Relaxed structures: C2/c GdNbO4(22-1) on Fd-3m Si(111)

1 cell of GdNbO4(22-1) on 4 of Si(111), with [1-10] along [1-21]; the film is strained by +2.4% and −0.2% in the plane and −0.7% along its normal. The learned potential PET-MAD placed the film on the substrate, for up to three pairs of terminations. DFT then relaxed up to 6 Å on each side of the interface, with the rest of the substrate held and the rest of the film rigid, and the same atoms of each slab alone.

The interface (14 Gd, 4 H, 14 Nb, 56 O and 64 Si atoms), relaxed in r2SCAN+rVV10:
152
Lattice="0 6.6516 0 -7.6806 0 0 0 0 60.48" pbc="T T F"
H -7.669 0.006 6.924
H -3.829 0.006 6.924
H -5.749 3.332 6.924
H -1.909 3.332 6.924
Si -7.672 0.004 8.418
Si -3.832 0.004 8.418
Si -5.752 3.33 8.418
Si -1.912 3.33 8.418
Si -5.753 1.111 9.174
Si -1.913 1.111 9.174
Si -7.673 4.437 9.174
Si -3.833 4.437 9.174
Si -5.751 1.112 11.523
Si -1.911 1.112 11.523
Si -7.671 4.438 11.523
Si -3.831 4.438 11.523
Si -7.671 2.22 12.302
Si -3.831 2.22 12.302
Si -5.751 5.546 12.302
Si -1.911 5.546 12.302
Si -3.84 2.217 14.649
Si 0 2.217 14.649
Si -5.76 5.543 14.649
Si -1.92 5.543 14.649
Si -3.84 0 15.433
Si 0 0 15.433
Si -5.76 3.326 15.433
Si -1.92 3.326 15.433
Si -3.84 0 17.785
Si 0 0 17.785
Si -5.76 3.326 17.785
Si -1.92 3.326 17.785
Si -5.76 1.109 18.569
Si -1.92 1.109 18.569
Si -3.84 4.434 18.569
Si 0 4.434 18.569
Si -5.76 1.109 20.921
Si -1.92 1.109 20.921
Si -3.84 4.434 20.921
Si 0 4.434 20.921
Si -3.84 2.217 21.704
Si 0 2.217 21.704
Si -5.76 5.543 21.704
Si -1.92 5.543 21.704
Si -3.84 2.217 24.056
Si 0 2.217 24.056
Si -5.76 5.543 24.056
Si -1.92 5.543 24.056
Si -3.84 0 24.84
Si 0 0 24.84
Si -5.76 3.326 24.84
Si -1.92 3.326 24.84
Si -5.761 3.353 27.216
Si -1.914 3.353 27.204
Si -7.674 6.638 27.193
Si -3.845 6.639 27.167
Si -5.751 1.116 27.924
Si -1.929 1.113 27.893
Si -3.829 4.452 28.027
Si -0.004 4.445 28.077
Si -5.674 1.11 30.246
Si -1.999 1.186 30.212
Si -3.863 4.472 30.399
Si -7.626 4.514 30.501
Si -7.665 2.16 30.913
Si -1.948 5.675 31.121
Si -3.849 2.254 31.201
Si -5.692 5.664 31.308
O -0.017 1.677 32.546
O -2.05 5.94 32.854
O -0.154 3.966 33.814
Gd -3.858 1.687 34.118
O -3.688 3.948 34.057
Nb -1.908 4.575 34.159
Gd -5.781 4.903 34.228
Nb -7.65 1.836 34.361
O -5.879 2.537 34.694
O -7.306 0.055 34.85
O -1.82 2.345 34.832
O -4.22 6.403 35.343
O -1.688 5.039 35.927
O -4.098 2.207 36.544
O -6.177 4.591 36.481
O -7.607 2.083 36.672
Nb -5.847 2.84 37.01
Gd -0.111 6.315 37.123
Gd -2.049 3.057 37.191
Nb -3.967 6.525 37.204
O -2.245 0.647 37.578
O -5.707 0.484 37.772
O -3.661 4.794 37.811
O -0.519 4.409 38.409
O -5.612 3.022 38.831
O -0.399 0.326 39.432
O -2.48 2.657 39.405
O -3.88 0.109 39.667
Nb -2.153 0.922 39.962
Gd -5.995 1.119 40.113
Gd -4.094 4.368 40.086
Nb -0.256 4.566 40.238
O -6.208 5.376 40.533
O -7.606 2.831 40.795
O -2.01 5.158 40.769
O -4.471 2.463 41.368
O -1.884 1.076 41.79
O -6.432 0.711 42.364
O -4.351 5.032 42.391
O -0.151 4.815 42.626
Nb -6.104 5.628 42.921
Gd -0.365 2.422 43.045
Gd -2.267 5.825 43.073
Nb -4.208 2.621 43.198
O -2.479 3.43 43.493
O -5.962 3.213 43.728
O -3.877 0.886 43.754
O -0.742 0.517 44.328
O -5.836 5.782 44.75
O -2.703 5.417 45.323
O -0.622 3.087 45.35
O -4.103 2.869 45.585
Nb -2.376 3.682 45.88
Gd -4.317 0.476 46.004
Gd -6.218 3.879 46.032
Nb -0.479 0.675 46.157
O -6.431 1.485 46.452
O -2.233 1.267 46.687
O -0.148 5.592 46.713
O -4.694 5.223 47.287
O -2.107 3.836 47.709
O -4.593 1.119 48.297
O -6.626 3.481 48.267
O -0.361 0.95 48.541
Nb -6.322 1.751 48.854
Gd -0.622 5.17 48.927
Gd -2.482 1.907 48.983
Nb -4.418 5.43 49.086
O -2.705 6.194 49.276
O -4.052 3.672 49.642
O -6.213 6.003 49.604
O -0.907 3.218 50.147
O -5.943 1.852 50.7
O -3.059 1.525 51.203
O -0.868 5.832 51.208
O -4.381 5.632 51.48
Gd -4.402 3.354 51.748
Gd -6.584 6.516 51.753
Nb -2.628 6.446 51.909
Nb -0.625 3.329 51.988
O -6.622 4.233 52.352
O -2.333 3.971 52.54
O -0.244 1.632 52.562
O -2.718 0.073 53.603

The strained slab of C2/c GdNbO4(22-1) alone (14 Gd, 14 Nb and 56 O atoms), relaxed in r2SCAN+rVV10:
84
Lattice="0 6.6516 0 -7.6806 0 0 0 0 34.56" pbc="T T F"
O -7.588 1.555 6.689
O -2.336 6.625 7.724
O -0.294 4.254 7.784
O -3.651 4.032 7.938
Nb -1.985 4.934 8.319
Nb -7.674 1.826 8.384
Gd -3.717 1.732 8.507
Gd -5.878 4.907 8.53
O -5.924 2.623 8.836
O -7.237 0.091 9.08
O -1.747 2.415 9.11
O -4.319 6.391 9.61
O -1.721 5.061 10.161
O -4.089 2.239 10.696
O -6.226 4.585 10.672
O -7.578 2.069 11.048
Nb -5.865 2.829 11.242
Gd -0.127 6.355 11.328
Gd -1.996 3.089 11.387
Nb -3.965 6.503 11.455
O -2.259 0.66 11.796
O -5.685 0.497 12.011
O -3.686 4.771 12.037
O -0.505 4.422 12.63
O -5.598 3.035 13.052
O -2.465 2.671 13.626
O -0.385 0.34 13.653
O -3.865 0.123 13.887
Nb -2.138 0.935 14.183
Gd -5.981 1.133 14.334
Gd -4.08 4.381 14.306
Nb -0.241 4.58 14.459
O -6.193 5.389 14.754
O -7.591 2.845 15.015
O -1.995 5.172 14.99
O -4.457 2.477 15.589
O -1.869 1.09 16.011
O -6.417 0.725 16.585
O -4.337 5.046 16.612
O -0.137 4.829 16.846
Nb -6.09 5.641 17.142
Gd -0.351 2.436 17.265
Gd -2.252 5.838 17.293
Nb -4.193 2.634 17.418
O -2.465 3.444 17.713
O -5.947 3.226 17.949
O -3.863 0.899 17.975
O -0.728 0.531 18.549
O -5.821 5.796 18.97
O -2.688 5.431 19.544
O -0.608 3.1 19.571
O -4.088 2.883 19.806
Nb -2.361 3.695 20.101
Gd -4.303 0.49 20.225
Gd -6.204 3.893 20.253
Nb -0.464 0.688 20.378
O -6.416 1.498 20.672
O -2.218 1.28 20.908
O -0.134 5.605 20.934
O -4.68 5.237 21.508
O -2.092 3.85 21.93
O -4.579 1.132 22.517
O -6.611 3.494 22.487
O -0.347 0.964 22.762
Nb -6.308 1.765 23.075
Gd -0.608 5.184 23.148
Gd -2.468 1.921 23.204
Nb -4.404 5.443 23.306
O -2.691 6.208 23.496
O -6.199 6.017 23.825
O -4.037 3.686 23.862
O -0.893 3.231 24.367
O -5.928 1.865 24.921
O -3.045 1.539 25.423
O -0.854 5.845 25.429
O -4.366 5.646 25.7
Gd -4.388 3.368 25.969
Gd -6.569 6.53 25.974
Nb -2.613 6.46 26.13
Nb -0.611 3.343 26.208
O -6.607 4.247 26.573
O -0.23 1.645 26.783
O -2.318 3.985 26.761
O -2.703 0.087 27.823
